Relaxed structures: I4/mcm Hf2Si(101) on Fm-3m Cu(110)

3 cells of Hf2Si(101) on 9 of Cu(110), with [10-1] along [3-3-2]; the film is strained by +1.8% and −2.5% in the plane and +0.4% along its normal. The learned potential PET-MAD placed the film on the substrate, for up to three pairs of terminations. DFT then relaxed up to 6 Å on each side of the interface, with the rest of the substrate held and the rest of the film rigid, and the same atoms of each slab alone.

The interface (90 Cu, 36 Hf and 18 Si atoms), relaxed in r2SCAN+rVV10:
144
Lattice="7.5718 3.5694 0 -7.5718 7.1388 0 0 0 38.4" pbc="T T F"
Cu -1.258 1.783 7.542
Cu 1.266 1.783 7.542
Cu -3.782 5.352 7.542
Cu -1.258 5.352 7.542
Cu 1.265 5.352 7.542
Cu 3.789 5.352 7.542
Cu -3.782 8.921 7.542
Cu -1.258 8.921 7.542
Cu 1.265 8.921 7.542
Cu -2.52 3.568 8.678
Cu 0.004 3.568 8.678
Cu 2.528 3.568 8.678
Cu 5.052 3.568 8.678
Cu -7.568 7.137 8.678
Cu -5.044 7.137 8.678
Cu -2.52 7.137 8.678
Cu 0.004 7.137 8.678
Cu 2.528 7.137 8.678
Cu -1.257 1.785 9.975
Cu 1.267 1.785 9.975
Cu -3.781 5.354 9.975
Cu -1.257 5.354 9.975
Cu 1.267 5.354 9.975
Cu 3.791 5.354 9.975
Cu -3.781 8.924 9.975
Cu -1.257 8.924 9.975
Cu 1.267 8.924 9.975
Cu 0.001 0 11.21
Cu -2.523 3.569 11.21
Cu 0.001 3.569 11.21
Cu 2.525 3.569 11.21
Cu 5.049 3.569 11.21
Cu -5.047 7.139 11.21
Cu -2.523 7.139 11.21
Cu 0.001 7.139 11.21
Cu 2.525 7.139 11.21
Cu -1.262 1.785 12.448
Cu 1.262 1.785 12.448
Cu 3.786 1.785 12.448
Cu -3.786 5.354 12.448
Cu -1.262 5.354 12.448
Cu 1.262 5.354 12.448
Cu 3.786 5.354 12.448
Cu -1.262 8.924 12.448
Cu 1.262 8.924 12.448
Cu -2.534 3.59 13.732
Cu -0.018 3.584 13.697
Cu 2.518 3.566 13.701
Cu 5.048 3.561 13.679
Cu -5.039 7.124 13.695
Cu -0.002 7.145 13.722
Cu 2.524 7.154 13.721
Cu -0.01 10.685 13.68
Cu -2.515 7.135 13.758
Cu -1.291 1.802 14.948
Cu 1.234 1.767 14.895
Cu 1.24 5.346 14.96
Cu -3.757 5.382 15.02
Cu -1.275 5.377 15.031
Cu 3.751 5.355 14.961
Cu -3.772 8.91 14.957
Cu -1.273 8.89 15.033
Cu 1.282 8.931 14.98
Cu 5.018 3.611 16.094
Cu 7.504 3.562 16.111
Cu -0.06 3.517 16.174
Cu 2.45 3.493 16.172
Cu 2.535 7.128 16.219
Cu -5.012 7.213 16.171
Cu 0.029 7.158 16.234
Cu -2.555 3.501 16.27
Cu -2.468 7.233 16.48
Cu 1.046 1.617 17.368
Cu 4.006 2.064 17.5
Cu 1.163 5.234 17.452
Cu -3.871 5.441 17.523
Cu 1.19 9.143 17.485
Cu 3.642 5.157 17.555
Cu -1.353 5.305 17.562
Cu -1.453 1.452 17.655
Cu -1.22 9.499 17.859
Cu -4.771 7.601 18.546
Cu 2.258 3.201 18.629
Cu -0.349 3.264 18.567
Cu 2.136 7.13 18.579
Cu -0.396 7.402 18.562
Cu -2.88 3.526 18.662
Cu 4.908 3.737 19.374
Cu 0.148 5.285 19.666
Cu -5.314 5.774 19.665
Hf 0.22 0.381 19.907
Hf -2.422 6.231 20
Hf 2.853 5.118 20.269
Si -1.626 8.901 20.291
Si 0.903 3.076 20.555
Si -4.115 4.126 20.628
Hf 3.274 1.759 20.862
Hf -1.751 2.85 20.955
Hf 0.73 7.596 20.998
Hf 5.098 3.87 22.177
Hf -4.996 6.293 22.208
Hf 0.037 5.076 22.281
Si -2.672 4.91 22.544
Si -0.144 9.689 22.472
Si 2.379 3.722 22.59
Hf -2.073 7.634 22.824
Hf 0.457 1.661 22.852
Hf 2.993 6.433 22.988
Hf 3.24 1.675 24.215
Hf -1.797 2.869 24.238
Hf 0.691 7.646 24.22
Si 3.848 4.388 24.601
Si -1.222 5.614 24.604
Si -6.263 6.793 24.58
Hf 6.181 3.038 24.962
Hf 1.132 4.232 25.006
Hf -3.925 5.422 24.989
Hf 0.44 1.699 26.224
Hf 2.964 6.458 26.224
Hf -2.084 7.648 26.224
Si 5.297 5.083 26.639
Si 0.249 6.273 26.639
Si -4.799 7.463 26.639
Hf 3.379 3.048 26.989
Hf -1.669 4.238 26.989
Hf 0.855 8.997 26.989
Hf 6.162 3.055 28.319
Hf 1.114 4.245 28.319
Hf -3.934 5.434 28.319
Si -0.809 2.2 28.633
Si 1.715 6.959 28.633
Si -3.333 8.149 28.633
Hf 1.513 0.828 29.085
Hf 4.037 5.588 29.085
Hf -1.011 6.777 29.085
Hf 3.309 3.014 30.227
Hf -1.738 4.204 30.227
Hf 0.785 8.963 30.227
Si 0.638 2.929 30.812
Si 3.162 7.689 30.812
Si -1.886 8.879 30.812
Hf 6.361 4.395 30.931
Hf 1.313 5.584 30.931
Hf -3.734 6.774 30.931

The strained slab of I4/mcm Hf2Si(101) alone (36 Hf and 18 Si atoms), relaxed in r2SCAN+rVV10:
54
Lattice="7.5718 3.5694 0 -7.5718 7.1388 0 0 0 24" pbc="T T F"
Hf 0.322 0.298 6.681
Hf 2.846 5.057 6.681
Hf -2.201 6.247 6.681
Si 0.911 3.027 6.823
Si -4.137 4.217 6.823
Si -1.613 8.976 6.823
Hf 3.273 1.716 7.375
Hf -1.775 2.905 7.375
Hf 0.749 7.665 7.375
Hf 5.077 3.9 8.518
Hf 0.029 5.09 8.518
Hf -5.019 6.279 8.518
Si 2.351 3.704 8.962
Si -2.697 4.894 8.962
Si -0.173 9.653 8.962
Hf 0.432 1.665 9.291
Hf 2.956 6.424 9.291
Hf -2.092 7.613 9.291
Hf 3.22 1.679 10.624
Hf -1.828 2.869 10.625
Hf 0.696 7.628 10.625
Si 3.823 4.392 10.966
Si -1.225 5.582 10.966
Si -6.273 6.771 10.966
Hf 6.164 3.043 11.37
Hf 1.117 4.233 11.37
Hf -3.931 5.423 11.37
Hf 0.433 1.693 12.61
Hf 2.957 6.452 12.61
Hf -2.091 7.642 12.61
Si 5.289 5.077 13.025
Si 0.241 6.267 13.025
Si -4.807 7.457 13.025
Hf 3.371 3.042 13.375
Hf -1.677 4.232 13.375
Hf 0.847 8.991 13.375
Hf 6.155 3.049 14.705
Hf 1.107 4.239 14.705
Hf -3.941 5.428 14.705
Si -0.817 2.194 15.019
Si 1.707 6.953 15.019
Si -3.341 8.143 15.019
Hf 1.505 0.822 15.471
Hf 4.029 5.582 15.471
Hf -1.018 6.771 15.471
Hf 3.302 3.008 16.613
Hf -1.746 4.198 16.613
Hf 0.778 8.957 16.613
Si 0.631 2.924 17.198
Si 3.155 7.683 17.198
Si -1.893 8.873 17.198
Hf 6.354 4.389 17.317
Hf 1.306 5.579 17.317
Hf -3.742 6.768 17.317
